Relaxed structures from a DFT study of H2O adsorbed on 4H-SiC(0001), with one OH on each top Si atom

They can include metastable forms and reference structures, such as a clean host or a free molecule. Learned potentials proposed many of the starting structures, and made any amorphous part.

A slab (C48H26O13Si48), relaxed in r2SCAN+rVV10 with the first 36 atoms held:
135
Lattice="10.6518 0 0 -5.3259 9.2248 0 0 0 28" pbc="T T F"
H 0 0 5
H 5.326 0 5
H 2.663 1.538 5
H 7.989 1.538 5
H 0 3.075 5
H 5.326 3.075 5
H -2.663 4.613 5
H 2.663 4.613 5
H 0 6.15 5
H 5.326 6.15 5
H -2.663 7.688 5
H 2.663 7.688 5
C 0 0 6.098
C 5.326 0 6.098
C 2.663 1.537 6.098
C 7.989 1.537 6.098
C 0 3.075 6.098
C 5.326 3.075 6.098
C -2.663 4.612 6.098
C 2.663 4.612 6.098
C 0 6.15 6.098
C 5.326 6.15 6.098
C -2.663 7.687 6.098
C 2.663 7.687 6.098
Si 3.551 0 6.729
Si 8.877 0 6.729
Si 0.888 1.537 6.729
Si 6.213 1.537 6.729
Si -1.775 3.075 6.729
Si 3.551 3.075 6.729
Si 0.888 4.612 6.729
Si 6.213 4.612 6.729
Si -1.775 6.15 6.729
Si 3.551 6.15 6.729
Si -4.438 7.687 6.729
Si 0.888 7.687 6.729
C 3.551 0.001 8.617
C 8.877 0.001 8.615
C 0.887 1.538 8.618
C 6.213 1.534 8.617
C -1.776 3.076 8.618
C 3.551 3.076 8.614
C 0.887 4.612 8.618
C 6.215 4.611 8.617
C -1.775 6.151 8.618
C 3.551 6.151 8.616
C -4.437 7.687 8.617
C 0.887 7.685 8.618
Si 0 0 9.244
Si 2.663 1.54 9.245
Si 7.989 1.538 9.245
Si -0.001 3.076 9.25
Si 5.326 3.072 9.243
Si -2.661 4.614 9.249
Si 2.663 4.613 9.243
Si 5.327 6.148 9.244
Si -2.662 7.689 9.248
Si 2.663 7.689 9.244
Si -0.001 9.221 9.248
Si -0.001 6.148 9.25
C 2.662 1.543 11.127
C 7.989 1.539 11.127
C -0.002 3.075 11.136
C 5.326 3.069 11.124
C -2.661 4.616 11.134
C 2.664 4.615 11.123
C -0.001 6.146 11.137
C 5.327 6.146 11.125
C -2.661 7.691 11.133
C 2.664 7.693 11.124
C -5.325 9.222 11.126
C -0.001 9.218 11.134
Si 1.776 0.008 11.76
Si 7.101 0.004 11.765
Si 4.438 1.532 11.761
Si 9.764 1.532 11.764
Si 1.775 3.083 11.764
Si 7.101 3.078 11.759
Si -0.888 4.61 11.784
Si 4.439 4.606 11.755
Si -3.551 6.155 11.764
Si 1.779 6.155 11.758
Si -0.887 7.679 11.778
Si 4.439 7.682 11.757
C 7.105 3.084 13.645
C 4.446 4.596 13.642
C 1.79 6.164 13.636
C 4.447 7.674 13.646
C 1.781 0.02 13.651
C 7.105 0.012 13.658
C 4.442 1.524 13.65
C 9.77 1.523 13.655
C 1.779 3.094 13.655
C -0.884 4.605 13.693
C -3.547 6.165 13.655
C -0.884 7.671 13.682
Si 2.675 1.561 14.258
Si 8 1.554 14.263
Si 0.013 3.056 14.277
Si 5.338 3.058 14.255
Si -2.665 4.623 14.272
Si 2.68 4.634 14.255
Si 0.036 6.139 14.298
Si 5.333 6.131 14.255
Si -2.661 7.707 14.262
Si 2.68 7.701 14.257
Si -5.315 9.208 14.255
Si 0.012 9.215 14.271
O 2.783 1.63 15.91
O 8.117 1.634 15.91
O 0.122 2.956 15.924
O 5.432 3.001 15.905
O 2.786 4.712 15.903
O 7.949 4.66 15.922
O 5.418 6.048 15.906
O 0.316 6.114 15.906
O -2.649 7.819 15.925
O 2.827 7.777 15.902
O -5.204 9.122 15.906
O 0.126 9.188 15.919
H 7.075 4.952 16.238
H -3.467 8.243 16.247
H 1.99 2.008 16.323
H 7.314 1.974 16.332
H -0.668 2.563 16.327
H 4.62 2.67 16.317
H 1.993 5.123 16.289
H 4.601 5.698 16.3
H 4.652 8.744 16.315
H 2.007 8.028 16.353
H -0.71 9.02 16.375
H -0.362 6.144 16.638
H -2.007 6.81 17.323
H -1.79 5.363 17.695
O -1.423 6.241 17.857

A slab (C48H26O13Si48), relaxed in r2SCAN+rVV10 with the first 36 atoms held:
135
Lattice="10.6518 0 0 -5.3259 9.2248 0 0 0 28" pbc="T T F"
H 0 0 5
H 5.326 0 5
H 2.663 1.538 5
H 7.989 1.538 5
H 0 3.075 5
H 5.326 3.075 5
H -2.663 4.613 5
H 2.663 4.613 5
H 0 6.15 5
H 5.326 6.15 5
H -2.663 7.688 5
H 2.663 7.688 5
C 0 0 6.098
C 5.326 0 6.098
C 2.663 1.537 6.098
C 7.989 1.537 6.098
C 0 3.075 6.098
C 5.326 3.075 6.098
C -2.663 4.612 6.098
C 2.663 4.612 6.098
C 0 6.15 6.098
C 5.326 6.15 6.098
C -2.663 7.687 6.098
C 2.663 7.687 6.098
Si 3.551 0 6.729
Si 8.877 0 6.729
Si 0.888 1.537 6.729
Si 6.213 1.537 6.729
Si -1.775 3.075 6.729
Si 3.551 3.075 6.729
Si 0.888 4.612 6.729
Si 6.213 4.612 6.729
Si -1.775 6.15 6.729
Si 3.551 6.15 6.729
Si -4.438 7.687 6.729
Si 0.888 7.687 6.729
C 3.552 0 8.617
C 8.876 0.002 8.617
C 0.888 1.537 8.616
C 6.214 1.536 8.618
C -1.776 3.076 8.617
C 3.552 3.076 8.617
C 0.888 4.612 8.615
C 6.214 4.611 8.618
C -1.776 6.149 8.618
C 3.551 6.152 8.616
C -4.437 7.686 8.615
C 0.887 7.685 8.617
Si 2.664 1.539 9.244
Si 7.987 1.54 9.249
Si 0 3.075 9.244
Si 5.328 3.073 9.249
Si 2.663 4.615 9.243
Si -0.001 6.147 9.246
Si 5.327 6.149 9.245
Si -2.662 7.688 9.245
Si 2.663 7.69 9.246
Si -5.326 9.223 9.243
Si 0.001 9.223 9.247
Si 7.988 4.611 9.25
C 2.664 1.542 11.125
C 7.988 1.543 11.134
C 0.001 3.073 11.125
C 5.328 3.07 11.135
C 2.663 4.619 11.124
C 7.987 4.612 11.138
C -0.001 6.144 11.13
C 5.327 6.147 11.126
C -2.662 7.69 11.128
C 2.662 7.693 11.13
C 0.002 9.22 11.131
C 5.327 9.219 11.124
Si 1.776 0.005 11.757
Si 7.103 0.008 11.771
Si -0.884 1.531 11.758
Si 4.438 1.53 11.762
Si 1.776 3.083 11.757
Si 7.101 3.076 11.785
Si -0.889 4.605 11.767
Si 4.438 4.609 11.758
Si -3.55 6.156 11.764
Si 1.775 6.157 11.761
Si -0.887 7.681 11.765
Si 4.438 7.682 11.762
C 1.781 0.015 13.647
C -0.875 1.521 13.636
C 1.783 3.094 13.646
C 4.44 4.603 13.643
C 7.109 0.018 13.665
C 4.441 1.519 13.652
C 7.101 3.084 13.7
C -0.885 4.593 13.663
C -3.545 6.167 13.655
C 1.778 6.167 13.65
C -0.881 7.671 13.659
C 4.442 7.672 13.654
Si 8.02 1.546 14.296
Si 2.67 1.555 14.251
Si 0.016 3.05 14.257
Si 5.314 3.061 14.267
Si -2.654 4.634 14.277
Si 2.673 4.635 14.258
Si 0.012 6.13 14.264
Si 5.336 6.133 14.258
Si -2.651 7.709 14.262
Si 2.673 7.704 14.268
Si -5.312 9.207 14.255
Si 0.014 9.208 14.268
O 8.283 1.543 15.908
O 2.764 1.636 15.904
O 0.112 2.954 15.906
O 5.238 3.017 15.921
O -2.59 4.75 15.934
O 2.764 4.709 15.906
O 5.449 6.048 15.907
O 0.122 6.053 15.913
O -2.566 7.784 15.912
O 2.774 7.756 15.916
O -5.182 9.128 15.902
O 0.123 9.143 15.915
H 4.404 2.609 16.224
H 1.961 2.008 16.305
H -0.646 2.458 16.265
H 1.974 5.105 16.308
H 7.309 5.269 16.268
H -0.673 5.685 16.33
H 4.654 5.681 16.324
H 1.985 8.134 16.334
H -3.36 8.178 16.307
H -0.675 8.801 16.345
H 4.653 8.83 16.331
H 7.683 1.865 16.634
H 6.283 2.923 17.316
O 7.004 2.642 17.914
H 7.584 3.409 17.955
